Relaxed crystal structures

GdMnB4 (Pbam), relaxed in r2SCAN:
{"group": "Pbam", "cell": {"a": 5.973, "b": 11.568, "c": 3.422}, "sites": [["Gd", "4g", 0.1261, 0.1506, 0], ["Mn", "4g", 0.1313, 0.4139, 0], ["B", "4h", 0.0227, 0.6899, 0.5], ["B", "4h", 0.1121, 0.5462, 0.5], ["B", "4h", 0.1397, 0.9674, 0.5], ["B", "4h", 0.2181, 0.8157, 0.5]]}

DyMn2Si2 (I4/mmm), relaxed in r2SCAN:
{"group": "I4/mmm", "cell": {"a": 3.876, "c": 10.464}, "sites": [["Dy", "2a", 0, 0, 0], ["Mn", "4d", 0, 0.5, 0.25], ["Si", "4e", 0, 0, 0.3825]]}

HfMn2 (P63/mmc), relaxed in r2SCAN:
{"group": "P6_3/mmc", "cell": {"a": 5.149, "c": 16.521}, "sites": [["Hf", "4e", 0, 0, 0.0911], ["Hf", "4f", "1/3", "2/3", 0.1566], ["Mn", "4f", "1/3", "2/3", 0.6269], ["Mn", "6g", 0.5, 0, 0], ["Mn", "6h", 0.8383, 0.6766, 0.25]]}
